Relaxed structures: amorphous SiO2/HfO2 with an oxide layer of 75% Na and 25% Zr

Each slab has the added oxide between SiO2 below and HfO2 above. Learned potentials melted, quenched and relaxed it. DFT then relaxed only its middle, for up to 12 steps.

A slab (Hf24Na6O103Si24Zr2), relaxed in r2SCAN:
159
Lattice="10.5 0 0 0 10.5 0 0 0 29" pbc="T T F"
O 0.076 7.246 5.401
O 2.615 6.814 5.576
O 7.717 6.801 5.93
O 3.907 4.44 5.981
O 1.752 9.341 6.042
O 5.443 2.107 6.067
O 6.523 4.466 6.118
O 3.986 0.092 6.227
O 5.176 6.732 6.219
Si 1.427 7.761 6.152
Si 9.23 7.217 6.33
Si 3.738 6.014 6.409
O 6.92 10.473 6.413
Si 5.208 3.607 6.544
O 9.103 8.836 6.515
Si 5.449 0.635 6.747
Si 6.545 5.991 6.686
Si 2.524 10.424 6.974
O 1.488 1.186 7.2
Si 8.323 10.082 7.183
O 9.348 0.839 7.385
O 10.342 3.313 7.414
O 9.539 5.99 7.374
O 1.266 7.563 7.769
Si 0.108 1.765 7.894
O 3.376 6.123 7.994
O 5.057 3.62 8.161
Si 10.142 4.735 8.194
O 6.45 5.825 8.336
O 5.37 0.556 8.366
O 2.964 9.984 8.493
O 7.96 9.428 8.61
O 1.083 5.178 8.805
Si 2.001 6.512 8.765
Na 5.065 7.559 9.028
Si 5.653 4.68 9.224
Si 4.172 0.146 9.372
O 9.12 4.549 9.375
O 0.212 1.937 9.476
O 2.263 7.203 10.144
O 6.796 4.089 10.239
O 4.561 5.335 10.214
O 3.778 1.327 10.278
O 4.461 9.209 10.261
Si 8.14 9.597 10.258
O 9.261 0.199 10.606
Si 8.337 4.272 10.721
O 8.613 8.104 10.763
Si 9.979 1.615 10.874
O 6.821 10.2 10.993
O 8.956 2.862 11.32
O 8.605 5.547 11.738
Si 1.923 7.094 11.734
Si 4.411 5.657 11.842
Si 4.255 8.702 11.804
O 0.66 1.421 11.928
O 0.332 6.983 11.928
O 4.974 7.206 11.902
Si 9.171 7.128 11.983
Na 3.073 2 12.148
O 2.801 5.779 12.202
O 2.701 8.418 12.283
Si 6.208 0.276 12.43
O 5.742 1.833 12.449
O 5.164 4.503 12.651
O 4.922 9.805 12.755
O 8.735 7.748 13.376
Si 0.734 0.961 13.518
Si 5.389 3.071 13.537
O 7.322 10.488 13.545
O 10.403 10.085 13.719
O 2.264 0.892 13.93
Na 8.836 3.812 13.882
O 10.496 2.194 14.263
O 4.006 2.797 14.263
O 6.701 3.192 14.462
Hf 8.713 9.505 14.506
Hf 3.214 1.377 15.738
O 8.758 0.696 15.791
O 5.821 7.522 15.777
Na 3.707 8.168 15.852
O 5.274 1.152 15.97
O 8.898 3.452 16.141
Zr 7.075 1.964 16.152
O 2.256 10.088 16.189
Hf 10.386 2.132 16.274
O 8.353 8.501 16.253
O 1.861 2.811 16.419
Si 7.022 7.65 16.751
O 7.452 6.228 17.571
O 6.916 3.342 17.696
Na 5.26 4.859 17.714
O 3.184 5.71 17.79
Na 5.233 10.128 17.85
O 10.456 0.762 17.857
O 3.324 1.004 17.882
O 10.491 5.803 17.925
O 7.277 0.79 17.959
O 10.432 3.305 18.034
O 0.082 8.762 17.963
Zr 8.688 4.42 18.078
Hf 1.611 4.561 18.177
O 3.613 8.576 18.152
O 6.777 8.554 18.152
Hf 1.937 9.793 18.175
Hf 8.809 9.817 18.244
O 5.078 3.171 19.438
Hf 3.367 7.016 19.357
Hf 0.043 7.25 19.414
Hf 6.79 2.051 19.481
O 1.894 3.096 19.525
Hf 7.159 7.079 19.546
Hf 0.004 1.902 19.566
Hf 3.584 1.916 19.595
O 8.626 3.046 19.637
O 1.744 8.254 19.726
O 8.785 8.331 19.675
O 5.278 6.292 19.805
O 1.686 0.534 19.939
O 1.68 5.737 19.914
O 8.653 5.731 19.888
O 8.93 0.469 19.957
O 5.262 0.63 19.998
O 3.484 1.712 21.622
O 6.99 1.708 21.62
O 10.494 1.712 21.623
O 3.48 6.96 21.605
O 6.99 6.954 21.602
O 10.497 6.96 21.604
O 3.492 4.431 21.816
O 6.991 4.425 21.806
O 10.492 4.43 21.816
O 3.49 9.685 21.806
O 6.992 9.68 21.799
O 10.495 9.684 21.806
Hf 1.742 0.303 22.103
Hf 5.242 0.298 22.098
Hf 8.743 0.297 22.099
Hf 1.741 5.547 22.094
Hf 5.242 5.542 22.09
Hf 8.742 5.541 22.09
Hf 3.492 2.961 23.209
Hf 6.992 2.958 23.206
Hf 10.492 2.961 23.21
Hf 3.49 8.209 23.191
Hf 6.992 8.206 23.185
Hf 10.494 8.207 23.19
O 1.741 1.665 23.585
O 5.242 1.662 23.576
O 8.742 1.66 23.578
O 1.742 4.11 23.629
O 5.245 4.107 23.628
O 8.738 4.106 23.627
O 1.74 6.915 23.569
O 5.24 6.913 23.556
O 8.743 6.91 23.558
O 1.742 9.357 23.622
O 5.244 9.353 23.617
O 8.741 9.351 23.615

A slab (Hf24Na6O103Si24Zr2), relaxed in r2SCAN:
159
Lattice="10.5 0 0 0 10.5 0 0 0 28" pbc="T T F"
O 3.533 9.895 5.047
O 1.272 0.677 5.136
O 3.287 2.171 5.103
O 3.229 7.18 5.396
O 9.991 2.781 5.49
O 2.45 4.68 5.614
Si 2.821 0.724 5.65
O 9.232 0.253 5.839
O 5.011 3.895 5.791
Si 0.002 1.269 5.897
O 7.404 2.807 5.946
Si 3.462 3.5 6.01
Si 3.416 8.642 6.078
Si 2.376 6.126 6.308
Si 8.826 3.444 6.418
O 8.62 5.064 6.517
O 0.836 6.633 6.47
Si 6.089 3.212 6.794
O 1.993 8.897 6.873
O 4.726 8.61 7.011
O 7.237 9.408 6.965
Si 8.752 9.887 7.139
O 6.768 6.92 7.21
O 3.221 0.674 7.256
O 9.786 8.64 7.311
Si 0.744 7.982 7.4
O 0.48 1.343 7.457
O 5.498 1.942 7.616
O 3.233 3.182 7.609
Si 7.53 5.58 7.632
Si 6.188 8.374 7.628
O 6.457 4.384 7.845
O 3.021 6.167 7.823
O 9.069 2.975 7.96
Si 3.953 1.817 8.158
O 8.807 0.345 8.458
Si 9.789 1.639 8.517
O 1.132 7.605 8.92
O 8.3 6.022 9.015
Si 2.575 6.869 9.212
O 6.101 8.673 9.205
O 3.537 8.147 9.522
Na 1.953 9.899 9.604
O 3.918 1.424 9.714
O 10.143 1.666 10.05
Si 4.935 8.451 10.303
O 2.535 5.801 10.394
Si 8.853 6.19 10.557
O 9.774 4.852 10.76
O 9.61 7.625 10.86
O 4.687 9.849 11.094
Si 4.233 0.889 11.249
O 5.28 7.171 11.16
O 0.436 10.095 11.258
Si 10.443 1.196 11.618
O 7.621 6.127 11.601
O 1.575 7.815 11.649
O 0.7 2.672 11.886
Si 2.084 6.3 11.899
Si 0.099 8.54 11.879
O 2.876 1.191 12.109
Si 10.451 4.123 12.073
O 5.159 1.688 12.342
Si 6.31 6.715 12.36
O 1.058 5.246 12.522
O 9.496 0.94 12.87
O 3.313 6.372 12.91
O 3.625 3.746 13.074
O 5.676 5.391 13.127
Si 3.727 2.143 13.229
O 9.429 3.973 13.268
O 6.508 7.92 13.355
O 10.224 8.499 13.398
Si 4.126 5.181 13.671
Na 6.683 10.185 13.906
Na 7.226 3.918 14.285
Na 8.424 7.539 14.425
O 3.589 1.667 14.71
Zr 9.695 0.645 14.98
Zr 10.133 3.945 15.231
O 4.048 5.477 15.213
Na 0.401 7.147 15.159
Na 5.382 7.352 15.226
O 0.776 2.122 15.337
O 8.497 2.172 15.266
O 8.644 5.421 15.349
O 8.405 9.617 15.254
O 1.226 4.968 15.752
Hf 2.569 1.82 16.553
O 1.416 10.496 16.767
O 6.744 3.838 16.931
O 6.874 7.38 16.878
O 3.918 0.302 17.04
O 6.79 0.443 17.018
Hf 2.841 5.65 16.987
O 1.614 7.446 16.959
O 4.092 7.49 17
O 9.358 0.491 17.102
O 3.534 3.632 17.078
O 9.375 7.433 17.059
O 9.403 3.796 17.176
Hf 8.023 5.642 17.293
Hf 8.021 9.17 17.292
Hf 7.926 2.142 17.402
Hf 2.754 9.078 17.494
O 1.29 2.18 18.218
Hf 5.355 0.427 18.544
Hf 5.211 3.79 18.471
O 1.323 5.456 18.483
Hf 0.207 7.318 18.532
Hf 5.462 7.345 18.529
Hf 0.218 0.349 18.558
Hf 0.21 3.819 18.69
O 6.497 5.593 18.706
O 6.527 9.111 18.715
O 6.516 2.167 18.84
O 3.989 5.604 18.837
O 1.327 9.094 18.919
O 4.059 2.066 19.049
O 9.298 5.632 18.995
O 4.038 9.114 19.047
O 9.296 9.175 18.961
O 9.3 2.089 19.064
O 10.428 0.349 20.674
O 5.176 0.358 20.66
O 5.177 3.856 20.66
O 10.43 3.85 20.676
O 5.178 7.357 20.656
O 10.429 7.352 20.677
O 2.649 0.352 20.855
O 7.902 0.362 20.866
O 2.652 3.856 20.858
O 7.903 3.858 20.865
O 2.649 7.355 20.854
O 7.905 7.36 20.865
Hf 3.769 2.105 21.141
Hf 3.768 5.607 21.141
Hf 3.768 9.105 21.139
Hf 9.02 2.108 21.161
Hf 9.02 5.608 21.161
Hf 9.02 9.111 21.159
Hf 6.428 0.36 22.248
Hf 6.43 3.859 22.248
Hf 6.43 7.36 22.245
Hf 1.187 0.351 22.254
Hf 1.189 3.852 22.256
Hf 1.188 7.353 22.255
O 5.138 2.112 22.616
O 10.397 2.102 22.629
O 5.137 5.612 22.615
O 10.392 5.601 22.634
O 5.137 9.11 22.612
O 10.393 9.109 22.633
O 2.339 2.102 22.673
O 7.58 2.112 22.683
O 2.335 5.606 22.673
O 7.577 5.61 22.678
O 2.337 9.1 22.673
O 7.577 9.111 22.679

A slab (Hf24Na6O103Si24Zr2), relaxed in r2SCAN:
159
Lattice="10.5 0 0 0 10.5 0 0 0 28" pbc="T T F"
O 6.418 1.572 5.054
O 6.151 4.342 5.08
O 4.098 6.416 5.056
O 1.29 6.825 5.1
O 8.534 3.008 5.227
O 9.166 7.465 5.2
O 7.341 9.453 5.361
O 0.769 2.7 5.626
Si 6.956 3.012 5.624
O 6.619 6.899 5.632
O 4.811 10.078 5.62
O 10.021 4.987 5.689
Si 5.498 5.743 5.688
Si 6.309 0.128 5.814
Si 10.364 6.546 5.83
Si 2.75 7.057 5.794
Si 7.791 7.989 5.914
Si 9.867 3.431 6.035
O 2.774 8.665 6.025
O 2.642 0.963 6.084
Si 3.431 10.082 6.448
Si 2.055 2.389 6.582
O 3.116 3.634 6.603
O 5.06 5.32 7.194
O 2.64 6.227 7.188
O 6.863 2.955 7.257
O 6.517 0.387 7.399
O 10.346 6.828 7.441
Si 3.524 4.917 7.547
O 8.091 8.083 7.522
O 9.66 3.035 7.61
O 1.585 2.335 8.141
O 3.594 10.123 8.055
Si 6.589 1.735 8.284
Si 9.029 7.041 8.361
O 8.13 5.674 8.535
Si 0.3 3.113 8.86
O 5.173 1.96 9.039
O 3.502 4.61 9.123
O 0.523 4.585 9.341
O 7.702 1.585 9.44
Na 1.389 6.609 9.583
Si 3.477 9.485 9.553
O 4.748 8.38 9.71
O 9.272 7.712 9.8
O 6.143 4.491 9.861
Si 7.414 5.455 9.96
O 2.208 8.713 10.047
O 10.461 2.098 10.154
Si 4.57 4.51 10.309
O 3.769 0.331 10.55
O 6.833 7.041 10.497
O 7.523 9.693 10.475
Si 4.74 1.612 10.561
Si 7.533 0.781 10.832
Si 8.101 8.238 10.807
Si 5.139 7.468 10.992
O 8.373 4.976 11.129
O 4.501 5.928 11.121
O 4.301 3.118 11.151
O 6.066 1.192 11.455
Si 10.147 1.967 11.727
O 8.663 1.233 11.874
O 8.533 8.073 12.276
Na 2.687 8.823 12.273
O 10.018 3.438 12.426
Si 9.48 4.955 12.359
O 0.07 6.128 12.412
O 5.021 8.187 12.364
O 0.633 1.085 12.647
Na 6.435 4.324 13.372
O 0.704 9.042 13.463
O 8.515 5.317 13.651
Zr 9.874 7.609 13.712
Si 1.205 0.075 13.845
Na 5.129 9.896 13.776
O 2.807 0.125 13.857
O 8.211 8.332 14.727
O 0.544 0.452 15.281
Na 2.9 1.841 15.318
Na 8.466 1.816 15.441
O 6.926 3.799 15.53
O 10.163 6.72 15.541
O 6.755 10.401 15.649
O 9.95 3.658 15.694
Hf 8.654 5.047 15.671
Si 7.847 9.234 15.953
O 9.149 9.591 16.929
O 4.453 1.873 17.119
O 1.71 1.969 17.188
O 1.674 5.236 17.188
O 7.126 5.661 17.178
O 7.072 8.459 17.18
O 1.387 8.779 17.239
Hf 0.503 0.205 17.322
Hf 5.928 3.657 17.346
O 4.574 5.373 17.304
O 9.662 1.801 17.447
O 6.933 1.855 17.403
Hf 0.558 6.91 17.445
O 4.491 8.833 17.37
O 9.638 5.305 17.547
Hf 5.684 0.227 17.554
Hf 0.399 3.534 17.597
Hf 5.671 7.083 17.799
Hf 3.11 1.902 18.783
Zr 3.09 5.253 18.788
Hf 2.968 8.855 18.774
O 1.957 0.13 18.86
Hf 8.319 1.83 18.89
O 7.197 3.734 18.925
Hf 8.367 8.907 18.882
O 7.116 0 18.992
Hf 8.249 5.462 18.953
O 1.985 7.042 18.964
O 1.926 3.581 19.105
O 9.73 7.275 19.093
O 4.454 0.191 19.242
O 4.494 3.554 19.21
O 9.71 0.015 19.29
O 9.697 3.543 19.329
O 4.429 7.088 19.34
O 7.106 7.155 19.282
O 3.315 1.856 20.955
O 8.565 1.856 20.958
O 3.315 5.358 20.955
O 8.565 5.357 20.957
O 3.316 8.856 20.955
O 8.566 8.855 20.957
O 0.593 1.853 21.157
O 5.844 1.855 21.153
O 0.593 5.353 21.155
O 5.844 5.355 21.152
O 0.594 8.854 21.154
O 5.843 8.856 21.151
Hf 4.733 0.107 21.439
Hf 9.982 0.102 21.442
Hf 4.732 3.606 21.438
Hf 9.981 3.603 21.443
Hf 4.731 7.105 21.437
Hf 9.981 7.103 21.442
Hf 2.069 1.853 22.542
Hf 7.318 1.854 22.543
Hf 2.069 5.352 22.542
Hf 7.318 5.354 22.543
Hf 2.07 8.852 22.541
Hf 7.317 8.855 22.541
O 3.366 0.105 22.912
O 8.614 0.104 22.915
O 3.364 3.605 22.91
O 8.614 3.606 22.916
O 3.365 7.106 22.913
O 8.614 7.106 22.917
O 0.924 0.102 22.967
O 6.173 0.106 22.964
O 0.923 3.603 22.97
O 6.173 3.606 22.966
O 0.925 7.103 22.967
O 6.173 7.106 22.964

A slab (Hf24Na6O103Si24Zr2), relaxed in r2SCAN:
159
Lattice="10.5 0 0 0 10.5 0 0 0 28" pbc="T T F"
O 5.259 4.156 5.131
O 2.559 4.74 5.061
O 4.433 6.752 5.075
O 10.474 4.151 5.398
Si 4.066 5.213 5.509
O 2.59 8.597 5.508
O 5.955 1.586 5.615
O 5.133 9.379 5.571
O 7.864 3.404 5.809
O 10.284 9.016 5.786
Si 4.122 8.143 5.914
Si 6.244 3.152 5.995
Si 1.242 4.993 6.013
O 0.971 6.608 6.044
O 7.634 10.082 6.072
Si 6.064 0.06 6.229
Si 1.165 8.214 6.215
Si 9.262 3.897 6.473
Si 8.955 9.348 6.711
O 3.843 5.244 7.108
O 9.126 5.378 7.115
O 8.441 7.936 7.285
O 5.896 3.523 7.541
O 4.256 7.725 7.512
O 1.379 4.453 7.564
O 5.434 0.229 7.729
O 9.848 2.943 7.687
O 1.408 8.662 7.748
O 6.817 6.023 7.889
O 9.446 10.3 7.925
Si 8.358 6.497 7.965
Si 3.867 6.323 8.302
Si 6.134 4.733 8.602
Si 0.545 3.571 8.662
Na 1.17 0.394 8.789
O 2.487 6.569 9.043
Si 6.152 0.08 9.178
O 7.382 1.222 9.247
Si 1.774 7.991 9.203
Si 8.518 0.004 9.291
O 4.836 5.556 9.314
O 7.305 9.385 9.308
O 8.763 6.626 9.534
O 1.19 2.462 9.557
O 10.388 4.734 9.575
O 2.711 9.114 9.825
O 6.897 4.244 9.877
O 0.489 7.575 10.067
Si 10.132 6.168 10.267
O 5.03 10.42 10.285
Na 8.498 3.032 10.354
O 9.541 0.229 10.494
O 2.669 1.009 10.514
Si 3.501 10.185 10.786
Si 1.925 2.302 11.337
O 1.663 3.944 11.479
Na 5.726 5.161 11.595
O 10.283 5.846 11.838
O 0.611 1.573 12.014
Si 9.697 0.814 12.077
O 3.454 9.536 12.24
O 8.424 1.837 12.291
O 3.19 2.266 12.467
Si 0.926 4.853 12.606
O 4.309 7.1 12.893
O 5.854 2.496 12.969
O 9.707 10.1 13.099
O 2.011 5.934 13.161
Na 0.153 7.868 13.234
O 5.979 9.197 13.156
Si 4.456 8.704 13.259
O 4.259 4.502 13.368
Si 4.309 2.841 13.493
Si 7.378 2.248 13.561
O 0.239 3.935 13.697
Si 3.535 5.923 13.767
O 7.911 3.586 14.266
O 7.4 0.951 14.54
Na 2.209 0.215 14.706
O 9.975 6.363 14.685
O 4.057 9.175 14.75
O 4.029 2.202 14.931
Zr 6.165 9.793 15.138
Hf 9.539 4.5 15.209
Zr 9.507 10.218 15.198
O 3.616 6.268 15.296
O 0.424 8.838 15.392
O 0.081 1.346 15.474
O 7.835 8.731 15.466
Hf 0.111 7.083 16.473
O 0.535 4.876 16.608
O 5.634 8.552 16.712
O 5.665 0.654 16.758
O 8.698 5.892 16.79
O 8.502 0.473 16.874
O 2.228 0.825 16.882
O 9.047 3.153 16.875
Hf 3.875 1.923 17.011
O 5.819 6.116 16.999
Hf 4.014 7.179 17.082
Hf 7.398 7.483 17.244
Hf 0.682 2.08 17.325
O 5.5 3.25 17.277
O 1.976 6.964 17.282
Hf 7.283 2.133 17.367
O 2.51 3.312 17.509
O 9.45 8.364 17.611
Hf 1.787 5.036 18.354
Hf 9.175 4.684 18.489
Hf 5.797 4.824 18.52
O 3.91 8.627 18.51
Na 1.948 9.656 18.46
Hf 5.374 9.926 18.514
Hf 8.884 10.023 18.581
O 0.089 0.748 18.745
O 3.835 5.726 18.677
O 7.17 8.866 18.714
O 0.323 3.535 18.826
O 7.441 3.591 18.789
O 4.113 1.032 18.878
O 0.129 6.157 18.933
O 7.267 0.932 18.981
O 7.371 6.155 18.976
O 2.036 4.979 20.605
O 5.537 4.979 20.605
O 9.039 4.979 20.604
O 2.038 10.228 20.606
O 5.536 10.229 20.606
O 9.039 10.228 20.607
O 2.038 2.254 20.798
O 5.537 2.254 20.8
O 9.035 2.254 20.798
O 2.037 7.506 20.796
O 5.537 7.505 20.8
O 9.037 7.505 20.798
Hf 0.285 1.139 21.088
Hf 3.787 1.139 21.089
Hf 7.286 1.14 21.089
Hf 0.286 6.389 21.087
Hf 3.786 6.39 21.087
Hf 7.286 6.39 21.087
Hf 2.038 3.725 22.187
Hf 5.537 3.726 22.188
Hf 9.037 3.726 22.188
Hf 2.037 8.975 22.189
Hf 5.538 8.976 22.19
Hf 9.038 8.975 22.19
O 0.286 2.578 22.611
O 3.787 2.578 22.614
O 7.286 2.577 22.616
O 0.286 5.02 22.561
O 3.786 5.019 22.561
O 7.289 5.019 22.561
O 0.287 7.827 22.612
O 3.786 7.827 22.613
O 7.287 7.827 22.615
O 0.288 10.27 22.563
O 3.787 10.269 22.564
O 7.287 10.268 22.563

A slab (Hf24Na6O103Si24Zr2), relaxed in r2SCAN:
159
Lattice="10.5 0 0 0 10.5 0 0 0 28" pbc="T T F"
O 8.712 0.802 5.12
O 0.924 1.578 5.234
O 3.571 0.845 5.287
O 3.072 6.178 5.276
O 9.361 3.34 5.362
O 2.744 3.464 5.375
O 6.132 10.405 5.518
O 8.337 8.736 5.561
Si 9.87 1.815 5.699
O 0.664 5.128 5.683
O 4.128 8.732 5.746
Si 2.43 1.911 5.804
O 8.807 6.131 5.771
Si 2.249 4.91 5.924
Si 7.721 10.218 5.863
Si 4.583 10.281 6.045
Si 9.651 4.77 6.105
Si 3.612 7.319 6.332
Si 8.448 7.494 6.602
O 4.711 6.505 7.21
O 9.931 1.533 7.303
O 7.008 7.413 7.295
O 2.352 7.602 7.341
O 2.51 1.845 7.431
O 2.392 4.998 7.549
O 7.852 10.403 7.476
O 4.439 0.126 7.648
O 9.295 4.494 7.678
O 9.434 7.773 7.88
O 7.606 2.42 7.972
O 6.715 4.896 8.06
Si 6.062 6.389 8.07
Si 8.604 1.15 8.157
Si 3.667 1.329 8.449
Si 7.96 3.932 8.43
Si 2.115 6.365 8.38
Na 0.621 3.35 8.729
O 4.771 2.489 8.825
O 0.603 6.162 8.951
Si 9.75 6.911 9.216
Na 7.904 9.184 9.417
O 5.868 7.17 9.468
O 9.049 0.673 9.578
O 2.865 0.762 9.725
O 2.991 6.451 9.691
O 8.495 4.127 9.918
Si 5.082 2.524 10.492
O 9.054 7.349 10.502
O 1.089 2.626 10.626
O 5.737 3.984 10.718
O 5.996 1.242 10.926
Si 2.294 1.7 11.014
Si 5.727 7.725 11.006
O 6.497 9.146 11.126
Na 9.335 2.389 11.18
Si 3.121 6.69 11.308
O 3.713 2.464 11.356
O 4.164 7.948 11.394
Na 10.234 10.222 11.455
O 6.305 6.441 11.833
Si 6.707 0.131 11.926
O 3.899 5.41 11.897
O 1.65 6.97 11.919
Si 5.47 4.997 11.976
O 8.262 0.518 12.143
Na 8.561 5.57 12.15
O 1.789 0.655 12.175
O 6.052 4.315 13.261
O 10.469 5.487 13.548
Si 1.169 6.565 13.47
O 6.278 10.467 13.45
Si 1.396 1.026 13.771
O 10.259 1.088 13.876
O 2.312 2.391 13.981
O 2.47 6.047 14.179
O 0.547 7.909 14.223
Hf 8.253 0.437 14.32
O 8.606 8.9 14.332
Na 4.441 10.274 14.62
O 2.089 10.392 14.651
O 8.308 4.379 14.833
O 6.963 1.986 15.08
O 4.089 4.312 15.106
Si 2.819 3.304 15.237
Si 9.7 8.133 15.204
Zr 6.397 4.13 15.256
O 3.626 8.284 15.25
Hf 10.037 4.837 15.518
Hf 3.759 6.424 15.714
O 1.38 3.877 15.799
O 9.432 6.707 16.032
O 5.863 6.017 16.076
Hf 1.9 8.997 16.09
O 8.333 0.216 16.367
O 10.327 9.016 16.394
O 3.32 2.455 16.531
O 1.764 6.892 16.698
O 5.139 0.088 16.758
O 0.692 0.883 16.828
Hf 6.672 1.283 17.003
O 6.371 3.354 17.245
O 9.732 3.688 17.198
Hf 1.365 2.537 17.671
O 4.022 6.833 17.674
O 7.66 8.061 17.858
O 2.525 9.365 17.876
Hf 9.713 0.144 17.981
Zr 6.053 6.862 18.11
O 2.607 4.488 18.246
Hf 9.285 7.103 18.339
Hf 4.312 3.34 18.39
O 8.076 1.555 18.452
O 7.897 5.521 18.487
Hf 4.087 10.402 18.454
Hf 8.383 3.552 18.605
Hf 2.264 6.4 18.575
O 2.836 1.762 18.776
O 0.295 5.693 18.85
O 5.388 1.634 18.875
O 5.262 8.754 18.941
O 10.315 8.792 18.906
O 0.008 1.814 18.986
O 5.311 5.065 18.966
O 4.014 3.478 20.529
O 9.269 3.496 20.529
O 4.02 6.967 20.535
O 9.272 6.995 20.527
O 4.013 10.49 20.538
O 9.266 10.484 20.537
O 1.291 3.489 20.73
O 6.543 3.487 20.716
O 1.299 6.99 20.727
O 6.545 6.983 20.718
O 1.292 10.486 20.743
O 6.538 10.488 20.732
Hf 0.179 1.739 21.021
Hf 5.422 1.738 21.019
Hf 0.179 5.242 21.014
Hf 5.423 5.233 21.013
Hf 0.179 8.736 21.026
Hf 5.431 8.732 21.016
Hf 2.763 3.485 22.118
Hf 8.007 3.491 22.109
Hf 2.762 6.981 22.12
Hf 8.013 6.987 22.109
Hf 2.764 10.485 22.126
Hf 8.01 10.489 22.117
O 4.053 1.738 22.495
O 6.86 1.744 22.542
O 9.299 1.745 22.483
O 1.609 5.239 22.547
O 4.053 5.224 22.489
O 6.858 5.238 22.538
O 9.3 5.245 22.48
O 4.054 8.729 22.483
O 6.863 8.734 22.541
O 9.302 8.738 22.492
O 1.612 1.739 22.551
O 1.614 8.731 22.556

A slab (Hf24Na6O103Si24Zr2), relaxed in r2SCAN:
159
Lattice="10.5 0 0 0 10.5 0 0 0 28" pbc="T T F"
O 4.519 5.859 5.011
O 4.384 8.617 5.113
O 6.736 7.377 5.15
O 4.951 3.143 5.346
O 5.227 0.574 5.548
O 8.844 5.83 5.489
Si 5.155 7.275 5.534
O 8.979 3.137 5.688
O 2.621 10.382 5.8
O 0.638 4.596 5.945
Si 4.517 4.554 6.003
Si 4.161 9.939 6.02
Si 8.043 7.101 6.085
O 9.036 8.365 6.147
O 8.569 0.456 6.194
Si 9.541 4.578 6.204
O 1.422 2.11 6.255
Si 5.426 1.963 6.363
Si 8.461 1.982 6.71
O 3.075 4.313 6.696
Si 1.598 0.597 6.836
Si 1.624 3.633 6.81
O 6.899 2.22 6.929
Si 9.264 9.726 6.984
O 0.322 10.137 7.028
O 5.689 4.797 7.109
O 5.017 7.252 7.161
O 7.51 6.721 7.583
O 4.508 1.939 7.717
O 4.37 9.854 7.659
O 9.303 4.631 7.838
Si 6.006 6.187 7.882
O 9.339 2.092 8.091
O 2.257 0.732 8.314
O 1.1 3.578 8.363
Si 3.866 0.668 8.5
O 8.564 9.489 8.451
Si 10.008 3.449 8.723
O 5.846 6.351 9.48
Si 8.951 8.934 9.933
O 4.043 0.531 10.095
O 10.432 8.279 10.139
O 9.812 3.549 10.297
O 7.745 7.98 10.425
O 5.209 8.804 10.475
Si 6.197 7.522 10.576
O 2.548 8.866 10.597
O 9.025 10.336 10.713
Na 1.162 0.769 11.008
Si 3.933 9.643 10.993
O 7.697 2.13 11.319
Si 1.128 8.334 11.304
O 3.752 5.323 11.547
Si 9.022 3.111 11.661
O 1.329 6.754 11.779
Si 8.489 0.786 11.864
O 5.93 6.946 12.047
O 9.858 1.732 12.221
Si 2.484 5.823 12.458
O 0.829 9.347 12.468
O 3.893 10.106 12.541
O 8.665 4.226 12.672
Si 4.812 5.957 12.707
O 7.774 10.49 13.018
Na 6.526 3.193 13.224
O 1.796 4.628 13.297
O 3.479 6.789 13.389
Na 10.227 5.527 13.478
O 5.533 4.97 13.642
Na 0.179 0.342 13.992
Si 3.956 0.416 13.99
O 5.39 1.194 14.04
O 2.689 1.473 14.061
Na 7.314 5.935 14.441
O 9.202 7.071 14.572
Na 2.098 8.322 14.558
Zr 7.087 0.512 14.891
O 8.73 1.684 14.869
Zr 2.193 3.284 14.864
O 3.895 9.84 15.207
O 0.098 3.688 15.35
O 3.755 4.065 15.466
Si 9.236 8.298 15.514
O 0.09 9.204 15.523
O 7.832 9.218 15.479
Si 9.099 3.072 15.608
O 7.8 4.012 15.552
O 6.298 0.524 16.817
O 2.068 2.898 17.094
O 2.118 0.232 17.184
O 9.247 2.781 17.238
O 2.127 5.435 17.239
O 5.706 5.59 17.167
O 9.102 8.014 17.18
O 2.247 8.204 17.163
O 5.685 3.074 17.339
O 5.673 8.444 17.329
Hf 3.845 9.491 17.278
O 9.226 0.082 17.426
O 9.218 5.32 17.398
Hf 4.007 4.342 17.465
Hf 7.321 4.365 17.573
Hf 0.525 9.571 17.569
Hf 0.475 4.319 17.665
Hf 7.469 9.518 17.658
O 4.105 0.513 18.626
Hf 2.242 1.636 18.711
Hf 5.769 1.674 18.74
Hf 9.191 6.775 18.833
Hf 2.22 6.887 18.751
Hf 5.647 6.961 18.751
Hf 9.215 1.53 18.863
O 3.954 5.787 18.965
O 0.519 0.527 19.085
O 7.402 0.474 19.126
O 0.481 5.757 19.126
O 7.378 5.794 19.051
O 0.465 3.032 19.227
O 3.873 3.025 19.172
O 7.506 3.039 19.202
O 0.426 8.276 19.157
O 3.884 8.316 19.174
O 7.493 8.262 19.244
O 2.204 1.894 20.902
O 5.697 1.892 20.903
O 9.191 1.891 20.904
O 2.201 7.15 20.877
O 5.694 7.145 20.881
O 9.193 7.147 20.878
O 2.201 4.42 21.087
O 5.696 4.418 21.097
O 9.197 4.417 21.093
O 2.203 9.677 21.075
O 5.706 9.675 21.078
O 9.201 9.675 21.076
Hf 0.449 3.306 21.384
Hf 3.948 3.302 21.389
Hf 7.446 3.304 21.39
Hf 0.452 8.56 21.355
Hf 3.953 8.558 21.357
Hf 7.451 8.557 21.36
Hf 2.204 0.636 22.479
Hf 5.704 0.636 22.482
Hf 9.201 0.636 22.481
Hf 2.2 5.898 22.466
Hf 5.697 5.898 22.473
Hf 9.198 5.898 22.468
O 0.448 7.19 22.827
O 3.946 7.19 22.834
O 7.446 7.19 22.836
O 0.451 1.931 22.854
O 3.95 1.93 22.863
O 7.446 1.932 22.865
O 3.945 4.748 22.909
O 0.451 4.75 22.902
O 7.449 4.751 22.908
O 0.453 9.988 22.893
O 3.954 9.986 22.893
O 7.455 9.987 22.899
